Relaxed surfaces of RbBi3O5 (P21/c)

Miller indices refer to the conventional cell with roughly a = 7.0 Å, b = 14.6 Å, c = 7.8 Å, beta = 117.0°. A slab's termination, or an adsorbate's site, needn't be the most stable one. Unless it was free, the lattice is the bulk crystal's, which may come from another functional.

A (11-1) slab (24 Bi, 40 O and 8 Rb atoms), relaxed in r2SCAN:
72
Lattice="7.7677 0 0 -3.1399 15.8436 0 0 0 26.6184" pbc="T T F"
O 0.001 5.772 8.058
Bi 5.78 6.281 8.372
Rb 2.276 11.565 8.558
O -0.341 11.18 8.861
Bi 3.481 0.877 9.044
O 3.098 6.05 9.03
Bi -1.126 12.994 9.008
O 2.997 2.969 9.091
Rb 0.051 3.111 9.215
Bi 1.228 7.069 9.239
Bi 3.516 15.215 9.179
O 5.576 1.191 9.3
O 1.357 14.296 9.484
O 0.806 0.397 9.713
O 4.625 12.481 9.659
O 5.494 4.755 9.76
O -1.285 7.457 10.018
Bi 3.443 4.493 10.378
Bi 4.261 8.825 10.705
O 0.937 5.861 10.904
O 3.253 0.614 11.11
O -0.782 13.243 11.099
O 3.529 14.906 11.247
O 2.229 8.588 11.343
O 2.263 12.159 11.437
Rb -0.015 10.329 11.453
Bi 1.21 14.041 11.558
Bi 1.206 0.228 11.735
Bi 4.347 12.478 11.725
Bi -1.162 6.25 11.826
O 4.825 10.363 11.954
O 0.697 2.256 12.087
O 4.68 7.363 12.122
Rb 5.539 1.871 12.198
O -0.116 7.706 12.949
Bi 1.992 7.313 12.996
Bi 1.147 3.631 13.623
O 3.256 3.239 13.669
Rb 5.369 9.073 14.421
O 6.227 3.582 14.496
O 2.443 8.688 14.531
O 6.083 0.581 14.665
Bi 4.302 4.694 14.793
Bi 1.934 10.716 14.884
Bi 3.421 14.309 14.894
Bi -1.21 12.747 15.061
Rb 3.155 0.615 15.165
O -2.263 14.629 15.182
O 0.911 2.357 15.275
O 4.239 11.882 15.371
O -0.113 10.33 15.508
O 0.782 13.545 15.519
O 2.203 5.083 15.714
Bi 6.647 2.119 15.913
Bi -0.303 6.451 16.241
O 4.425 3.487 16.6
O 5.414 6.19 16.859
O 2.334 10.547 16.906
O 3.143 14.307 16.96
O -1.357 12.492 17.135
O 5.331 9.753 17.319
Bi 1.912 3.875 17.379
Rb 3.089 7.833 17.403
Bi 4.252 11.573 17.439
O 0.143 7.975 17.527
O 0.042 4.894 17.589
Bi -0.341 10.067 17.575
Bi 1.126 13.794 17.61
O 0.341 15.608 17.757
Rb -2.276 15.222 18.06
Bi 5.128 4.663 18.246
O 3.139 5.172 18.56

A (010) slab (12 Bi, 20 O and 4 Rb atoms), relaxed in r2SCAN:
36
Lattice="6.9765 0 0 3.496 6.9365 0 0 0 30.235" pbc="T T F"
Bi 4.899 4.951 8.139
O 6.608 4.273 8.99
O 5.483 6.756 9.024
Bi 2.313 2.611 9.374
O 3.505 4.411 9.614
Bi 7.466 6.309 9.796
O 3.981 1.544 9.914
O 1.417 2.543 11.26
Rb 5.632 3.204 11.454
Rb 3.948 6.699 11.506
O 6.756 5.978 11.729
O 9.433 4.901 13.08
Bi 2.165 2.769 13.211
O 5.275 0.896 13.26
Bi 7.727 6.015 13.621
O 7.28 3.292 13.959
O 1.085 0.636 14.453
Bi 6.282 1.584 15.02
Bi 4.191 5.352 15.215
O 9.387 6.3 15.782
O 3.192 3.645 16.276
Bi 2.746 0.921 16.614
Bi 8.307 4.167 17.024
O 5.197 6.041 16.975
O 1.04 2.036 17.155
O 3.717 0.959 18.506
Rb 6.525 0.238 18.729
Rb 4.841 3.732 18.781
O 9.055 4.393 18.975
O 6.491 5.393 20.321
Bi 3.006 0.627 20.439
O 6.967 2.525 20.621
Bi 8.16 4.326 20.861
O 4.99 0.18 21.211
O 3.865 2.664 21.245
Bi 5.573 1.986 22.096

A (001) slab (24 Bi, 40 O and 8 Rb atoms), relaxed in r2SCAN:
72
Lattice="6.9765 0 0 0 14.5673 0 0 0 30.4031" pbc="T T F"
O 0.765 12.74 8.339
Bi 2.094 0.021 8.627
O 3.233 1.913 9.241
O 5.072 11.132 9.232
Bi 5.944 13.085 9.23
Bi 5.628 9.14 9.393
O 0.429 0.746 9.622
Rb 2.264 10.865 9.685
O 6.562 6.068 9.989
Rb 1.107 3.571 10.065
O 3.838 8.462 10.06
O 2.609 13.869 10.593
Bi 4.762 5.541 10.793
Bi 4.399 1.623 10.884
O 5.315 3.54 11.088
O 6.711 12.859 11.191
O 6.072 9.202 11.474
Bi 0.663 7.065 11.725
Bi 0.914 14.548 11.752
O 2.71 1.986 12.151
Bi 4.18 8.814 12.446
O 3.281 10.735 12.416
O 1.646 5.304 12.504
O 5.713 6.393 12.547
Bi 3.898 12.709 12.76
Rb 0.446 10.903 13.224
O 2.015 13.388 13.318
Rb 6.485 3.639 13.721
O 4.937 1.166 13.819
O 0.952 7.781 13.863
Bi 3.017 1.89 14.23
Bi 2.659 5.743 14.325
O 5.281 9.135 14.314
O 3.656 3.856 14.462
O 4.238 12.521 14.886
Bi 6.245 7.401 15.016
Bi 5.968 0.117 15.387
O 0.998 5.237 15.517
O 1.581 11.139 15.941
O 6.932 1.852 16.089
Bi 2.577 13.027 16.078
Bi 2.219 9.174 16.173
O 4.284 0.497 16.54
O 0.299 8.449 16.584
Rb 5.728 10.922 16.682
O 3.221 6.104 17.085
Rb 4.791 3.62 17.179
Bi 1.338 5.426 17.644
O 3.59 12.588 17.899
O 6.5 13.677 17.856
Bi 1.056 1.53 17.957
O 1.955 3.452 17.987
O 2.527 9.27 18.252
Bi 4.323 7.264 18.651
Bi 4.574 14.349 18.678
O 6.14 1.919 18.929
O 5.502 5.575 19.212
O 6.898 10.824 19.315
Bi 0.837 8.907 19.519
Bi 0.474 12.824 19.61
O 2.627 6.585 19.811
O 1.398 1.178 20.343
Rb 4.13 10.855 20.339
O 5.651 13.351 20.414
Rb 2.973 3.581 20.718
O 4.807 8.03 20.781
Bi 6.585 1.856 21.01
O 0.164 3.848 21.171
Bi 6.269 5.802 21.173
O 2.003 9.196 21.162
Bi 3.143 7.305 21.776
O 4.472 5.456 22.064

A (011) slab (24 Bi, 40 O and 8 Rb atoms), relaxed in r2SCAN:
72
Lattice="6.9765 0 0 3.496 16.1345 0 0 0 28.097" pbc="T T F"
Bi 3.747 11.291 8.01
O 6.53 3.955 8.408
O 5.987 7.357 8.47
O 8.89 11.958 8.487
O 3.4 9.342 8.602
Rb 7.458 9.646 9.102
Bi 7.422 5.788 9.318
O 3.348 0.035 9.395
Bi 4.746 3.815 9.354
Bi 4.218 7.589 9.446
Rb 1.127 1.878 9.542
Bi 5.818 14.3 9.481
O 4.283 12.092 9.895
O 4.034 15.103 10.103
O 5.333 2.194 10.508
O 5.602 5.381 10.547
Bi 9.384 12.908 10.616
O 1.561 4.47 10.876
Bi 4.425 0.391 11.149
O 7.828 7.293 11.08
O 5.077 8.599 11.082
O 8.482 11.15 11.49
O 6.26 14.272 11.561
O 2.674 1.238 11.974
Bi 2.607 5.6 12.248
Rb 5.654 11.285 12.231
Bi 6.222 7.337 12.379
Bi 4.468 15.172 12.407
O 3.526 13.299 12.488
Bi 2.122 9.484 12.566
Rb 6.47 3.488 12.762
O 3.594 3.971 13.241
O 7.187 9.014 13.3
O 7.98 5.72 13.656
O 4.864 1.299 13.815
Bi 2.959 2.103 13.89
Bi 7.513 14.031 14.207
O 5.609 14.835 14.282
O 2.492 10.415 14.441
O 3.285 7.12 14.797
O 6.879 12.163 14.856
Rb 4.003 12.647 15.335
Bi 8.35 6.65 15.531
O 6.947 2.836 15.609
Bi 6.005 0.962 15.69
Bi 4.25 8.798 15.718
Bi 7.866 10.534 15.849
Rb 4.819 4.85 15.866
O 7.798 14.896 16.123
O 4.212 1.862 16.536
O 1.99 4.985 16.607
Bi 6.048 15.743 16.948
O 5.395 7.535 17.015
O 2.645 8.842 17.017
O 8.911 11.665 17.221
Bi 1.088 3.226 17.481
O 4.87 10.754 17.55
O 5.14 13.941 17.589
O 6.438 1.032 17.994
O 6.189 4.042 18.202
Bi 4.655 1.835 18.616
Rb 9.345 14.257 18.555
Bi 6.255 8.546 18.651
Bi 5.727 12.319 18.742
O 7.124 16.1 18.702
Bi 3.051 10.346 18.779
Rb 3.015 6.489 18.995
O 7.073 6.793 19.495
O 1.582 4.176 19.61
O 4.485 8.777 19.627
O 3.942 12.179 19.689
Bi 6.726 4.843 20.087

A (120) slab (36 Bi, 60 O and 12 Rb atoms), relaxed in r2SCAN:
108
Lattice="7.7607 0 0 -1.5032 19.1764 0 0 0 30.7112" pbc="T T F"
O 5.401 7.963 8.094
Rb 7.049 1.448 8.332
Rb 5.941 10.571 8.465
O 3.207 18.157 8.681
Bi 1.274 17.359 8.915
O 1.825 -0.002 8.98
Bi -0.464 7.011 9.308
O 6.833 4.163 9.355
Bi 3.976 7.552 9.444
Bi 4.869 17.148 9.427
O 0.035 9.02 9.869
O 3.643 15.627 10.114
O 6.392 14.803 10.159
O 4.112 9.441 10.306
Bi 4.65 13.757 10.523
O 5.554 6.68 10.55
O 5.34 1.818 10.661
Bi 5.318 3.921 10.715
O 0.438 1.557 10.817
Bi 0.878 4.111 10.817
Bi 0.325 13.445 10.829
O 6.502 12.111 10.903
O 0.667 6.221 10.993
O 1.071 17.533 10.973
Bi 2.347 0.538 11.125
O 1.419 11.527 11.231
O 4.938 18.128 11.271
Bi 0.069 10.002 11.699
Bi 6.672 0.896 12.063
O 6.9 3.899 12.131
Bi 3.571 10.314 12.123
O 1.882 9.171 12.583
O 4.74 14.094 12.589
Rb -0.945 16.485 12.677
Rb 2.976 16.63 12.739
O 1.853 3.972 12.818
O 1.208 0.048 12.953
O 0.004 13.799 12.967
Rb 2.725 6.63 13.121
Rb 6.548 6.649 13.204
O 4.771 8.965 13.328
Bi 6.001 12.755 13.704
O 3.937 0.5 14.014
Bi 1.875 12.981 14.179
Bi 4.2 2.931 14.267
Bi 0.629 3.475 14.38
O 4.55 5.069 14.822
O 0.359 11.65 14.755
O 0.95 16.965 14.798
O 3.041 10.964 14.91
Bi 0.651 19.106 14.918
O 0.606 5.419 15.204
O 2.389 2.748 15.331
Bi 1.387 9.727 15.339
Bi 4.871 9.449 15.372
O 3.868 16.428 15.38
O 5.651 13.757 15.507
Bi 5.606 0.071 15.793
O 3.217 8.213 15.801
O 5.308 2.211 15.913
O 1.707 14.107 15.889
O 5.898 7.527 15.956
Bi 5.628 15.701 16.332
Bi 2.057 16.245 16.444
Bi 4.382 6.196 16.533
O 2.321 18.677 16.697
Bi 0.256 6.422 17.008
O 1.487 10.212 17.384
Rb -0.29 12.528 17.507
Rb 3.533 12.546 17.59
O 6.254 5.377 17.744
O 5.049 19.128 17.758
O 4.404 15.204 17.893
Rb 3.281 2.546 17.972
Rb 7.202 2.692 18.035
O 1.517 5.082 18.122
O 4.375 10.005 18.128
Bi 2.686 8.862 18.588
O -0.643 15.278 18.58
Bi -0.414 18.281 18.648
Bi 6.189 9.174 19.012
O 1.319 1.048 19.44
O 4.839 7.65 19.48
Bi 3.911 18.639 19.586
O 5.187 1.644 19.738
O 5.591 12.956 19.719
O -0.245 7.066 19.809
Bi 5.933 5.732 19.882
Bi 5.38 15.065 19.894
O 5.82 17.619 19.894
Bi 0.94 15.255 19.996
O 0.917 17.358 20.05
Bi 1.607 5.42 20.189
O 0.703 12.497 20.161
O 2.145 9.736 20.405
O 2.614 3.55 20.597
O -0.134 4.374 20.553
O 6.222 10.156 20.842
Bi 1.388 2.028 21.284
Bi 2.281 11.625 21.267
Bi 6.722 12.166 21.403
O -0.576 15.013 21.356
O 5.936 0.002 21.731
Bi 4.983 1.817 21.796
O 3.05 1.019 22.03
Rb 0.317 8.605 22.246
Rb -0.792 17.728 22.379
O 0.856 11.214 22.617

A (021) slab (36 Bi, 60 O and 12 Rb atoms), relaxed in r2SCAN:
108
Lattice="6.9765 0 0 0.0156 20.1164 0 0 0 34.0422" pbc="T T F"
O 6.523 2.303 8.003
Bi 0.176 4.185 8.687
Bi 4.632 2.195 8.941
Rb 1.089 0.395 9.669
O 5.341 3.985 9.773
O 1.548 3.503 10.029
O 3.329 18.739 10.056
Bi 0.343 13.645 10.309
O 5.339 0.975 10.415
O 5.475 14.423 10.525
Bi 2.315 16.984 10.751
O 0.542 17.958 11.072
Bi 2.743 5.045 11.346
O 6.978 11.967 11.447
Bi 4.403 19.597 11.64
O 2.613 10.041 11.841
Rb 4.069 12.405 11.843
O 0.834 15.026 11.846
O 2.684 0.633 12.077
Rb 6.469 2.976 12.258
O 0.942 5.284 12.331
Bi 5.899 15.967 12.261
O 3.615 3.61 12.592
O 2.771 17.652 12.722
Bi 0.865 10.521 12.763
O 3.117 6.79 12.946
Bi 4.036 8.884 13.262
Bi 0.945 18.721 13.257
O 5.02 14.575 13.627
Bi 2.977 1.96 13.733
O 4.872 1.126 13.794
Bi 1.215 6.832 13.838
O 0.042 16.966 13.919
O 1.724 12.009 13.974
Rb 2.183 14.9 14.32
O 2.325 8.991 14.498
O 4.519 10.865 14.46
Rb 4.728 5.266 14.773
O 6.902 3.192 15.103
O 5.135 8.051 15.135
O 2.102 19.032 15.13
Bi 5.651 13.345 15.201
Bi 3.981 18.181 15.328
O 1.86 5.609 15.409
Bi 2.805 11.173 15.62
Bi 5.905 1.407 15.766
O 3.759 13.111 16.029
O 4.127 2.451 16.147
Bi 6.17 9.557 16.089
O 3.314 16.627 16.511
Bi 0.962 4.157 16.67
O 5.942 14.874 16.671
Rb 0.508 17.239 16.877
O 4.277 19.633 16.87
O 6.211 5.267 17.173
Rb 3.004 7.661 17.165
Bi 2.534 0.627 17.373
O 4.546 10.026 17.371
O 0.197 8.273 17.531
O 6.345 2.333 17.895
O 6.729 11.789 18.014
Bi 4.318 15.343 17.953
Bi 4.568 3.377 18.276
Bi 0.706 13.727 18.422
O 1.652 19.291 18.633
Bi 6.507 6.719 18.714
Bi 4.838 11.555 18.841
O 3.57 1.592 18.94
O 1.41 5.868 18.912
O 5.353 16.849 18.907
Rb 5.76 19.634 19.269
O 1.186 15.909 19.544
O 5.969 14.036 19.582
Rb 1.329 10 19.722
O 3.47 7.934 20.123
O 1.788 12.891 20.068
O 5.6 3.658 20.249
Bi 2.297 18.068 20.204
Bi 0.519 2.824 20.31
O 5.468 10.325 20.415
Bi 2.567 6.179 20.785
Bi 6.452 16.016 20.781
O 0.395 18.11 21.097
O 0.741 7.248 21.32
Bi 2.647 14.379 21.279
O 6.857 1.174 21.45
O 2.569 19.616 21.711
Rb 4.003 1.808 21.784
Bi 4.589 8.933 21.781
O 0.812 4.151 21.965
O 2.678 9.874 22.196
Rb 6.419 12.495 22.199
O 0.898 14.86 22.201
Bi 6.085 5.303 22.402
O 3.51 12.933 22.596
Bi 0.769 19.855 22.696
O 2.97 6.942 22.971
Bi 1.196 7.916 23.291
O 5.013 10.477 23.517
O 5.134 3.809 23.627
Bi 3.168 11.256 23.734
O 1.948 1.28 24.014
O 0.182 6.161 23.986
O 5.131 0.798 24.269
Rb 2.407 4.389 24.374
Bi 5.841 2.588 25.101
Bi 3.32 0.599 25.355
O 3.95 2.481 26.039

A (10-1) slab (24 Bi, 40 O and 8 Rb atoms), relaxed in r2SCAN:
72
Lattice="7.7677 0 0 0 14.5673 0 0 0 29.2773" pbc="T T F"
O 5.481 1.842 8.121
Bi 3.489 1.21 8.201
Bi 6.744 0.21 8.629
O 0.808 1.276 8.827
O 4.257 14.039 9.193
Bi 1.98 12.477 9.284
Rb 5.421 10.837 9.488
O 2.786 10.748 9.799
O 7.711 12.289 10.027
O 3.205 2.027 10.083
Rb 5.476 3.788 10.321
O 0.629 3.908 10.343
O 6.524 0.57 10.659
Bi 1.132 1.957 10.776
Bi 1.112 5.836 11.074
O 3.192 5.479 11.203
O 2.326 13.456 11.153
Bi 4.299 14.414 11.341
O 5.352 12.619 11.742
Bi 4.228 7.247 11.804
O 6.192 6.163 11.91
Bi 7.467 12.991 11.971
O 2.065 7.967 12.475
Bi 7.469 9.167 12.451
Rb 3.11 10.878 12.568
O 0.207 11.136 12.918
O 0.861 5.326 13.106
O 6.067 3.429 13.245
O 5.426 9.336 13.155
Rb 3.143 3.685 13.55
Bi 6.587 5.379 13.786
O 4.182 6.667 13.816
Bi 6.546 1.526 14.101
O 0.875 1.871 14.187
O 0.065 8.47 14.364
Bi 2.038 7.379 14.481
Bi 1.928 0.095 14.796
O 3.901 1.186 14.913
O 3.09 9.154 15.091
Bi 5.188 8.809 15.176
Bi 5.147 12.663 15.491
O 7.551 13.951 15.461
Rb 0.823 10.968 15.727
O 5.667 10.712 16.032
O 6.308 2.052 16.122
O 3.105 12.61 16.171
O 3.759 3.852 16.359
Rb 0.856 3.594 16.709
O 1.901 0.683 16.802
Bi 4.265 1.883 16.826
Bi 4.267 5.707 17.307
O 5.542 13.447 17.368
O 6.381 5.335 17.535
Bi 7.505 14.53 17.474
Bi 7.435 7.13 17.936
O 1.64 6.173 18.124
O 0.774 12.763 18.074
Bi 2.854 13.12 18.204
Bi 2.834 9.241 18.501
O 5.209 7.853 18.618
O 3.337 11.192 18.934
Rb 6.258 11.071 18.956
O 0.761 9.311 19.194
O 4.022 5.006 19.25
O 1.18 3.465 19.478
Rb 6.312 3.554 19.79
Bi 1.986 5.193 19.993
O 7.477 6.755 20.084
O 3.158 8.559 20.45
Bi 4.99 7.494 20.649
Bi 0.477 8.493 21.076
O 6.253 9.125 21.156

A (021) slab (36 Bi, 60 O and 12 Rb atoms), relaxed in r2SCAN:
108
Lattice="6.9765 0 0 0.0156 20.1164 0 0 0 34.6126" pbc="T T F"
Bi 3.793 9.045 8.126
O 1.895 9.705 8.39
O 3.535 7.27 9.189
Rb 0.545 7.597 9.561
O 6.024 5.254 9.736
O 4.197 10.307 9.724
Bi 2.267 11.15 10.155
Bi 4.24 5.82 10.532
O 6.549 2.017 10.712
Bi 0.481 4.031 11.025
Bi 4.975 13.586 11.027
O 6.716 12.507 11.186
O 1.499 9.682 11.454
Bi 4.758 2.199 11.642
O 3.595 12.229 11.733
O 5.086 7.214 11.856
Rb 5.641 10.05 12.07
O 5.65 4.021 12.333
O 0.877 6.011 12.255
Rb 1.138 0.376 12.408
O 1.607 3.238 12.892
O 5.614 14.273 12.927
O 3.32 18.638 12.882
Bi 2.139 8.474 13.022
Bi 0.572 13.342 13.111
O 5.306 0.949 13.212
Bi 6.225 6.393 13.472
Bi 2.261 16.915 13.597
Bi 2.62 4.744 13.89
O 0.235 8.279 13.88
O 0.511 17.944 13.895
O 6.774 11.817 14.298
O 2.421 10.059 14.418
Bi 4.429 19.557 14.392
Rb 3.989 12.468 14.611
O 0.712 15.019 14.679
O 2.676 0.506 14.961
Rb 6.512 2.828 14.986
Bi 5.939 16.056 15.06
O 0.989 5.215 15.171
O 3.643 3.484 15.311
O 2.705 17.578 15.564
Bi 0.756 10.484 15.65
O 3.209 6.908 15.826
Bi 0.968 18.795 16.039
Bi 4.169 8.861 16.241
O 4.977 14.638 16.372
Bi 3.003 1.927 16.52
O 1.814 12.024 16.64
O 4.906 1.106 16.677
Bi 1.336 6.704 16.69
O 6.876 17.083 16.698
Rb 2.162 14.961 17.112
O 2.389 9.169 17.302
O 4.603 10.947 17.31
Rb 4.83 5.155 17.501
O 0.116 3.034 17.915
Bi 5.656 13.413 17.923
O 2.086 19.01 17.935
O 5.179 8.092 17.972
Bi 3.989 18.189 18.093
O 2.015 5.479 18.24
Bi 2.823 11.255 18.372
Bi 6.024 1.322 18.574
O 3.783 13.208 18.787
O 4.288 2.539 19.049
Bi 6.236 9.633 18.962
O 3.349 16.632 19.302
O 6.003 14.902 19.442
Bi 1.053 4.061 19.552
Rb 0.48 17.289 19.626
O 4.316 19.611 19.652
O 6.28 5.097 19.934
Rb 3.003 7.649 20.001
Bi 2.563 0.56 20.221
O 4.571 10.057 20.195
O 0.218 8.299 20.315
O 6.481 2.173 20.718
O 6.757 11.837 20.732
Bi 4.372 15.372 20.723
Bi 4.731 3.202 21.016
Bi 0.768 13.724 21.14
O 1.686 19.167 21.401
Bi 6.42 6.774 21.501
Bi 4.853 11.642 21.591
O 3.672 1.478 21.73
O 1.379 5.843 21.686
O 5.385 16.878 21.721
Rb 5.854 19.74 22.204
O 1.343 16.096 22.279
O 6.115 14.106 22.358
Rb 1.351 10.066 22.543
O 1.907 12.902 22.756
O 3.397 7.887 22.88
Bi 2.234 17.917 22.971
O 5.493 10.435 23.158
O 0.276 7.609 23.427
Bi 2.017 6.53 23.586
Bi 6.511 16.086 23.588
O 0.443 18.099 23.9
Bi 2.752 14.296 24.081
Bi 4.725 8.966 24.458
O 2.796 9.809 24.889
O 0.968 14.862 24.877
Rb 6.447 12.52 25.051
O 3.457 12.847 25.423
O 5.097 10.411 26.223
Bi 3.199 11.071 26.487
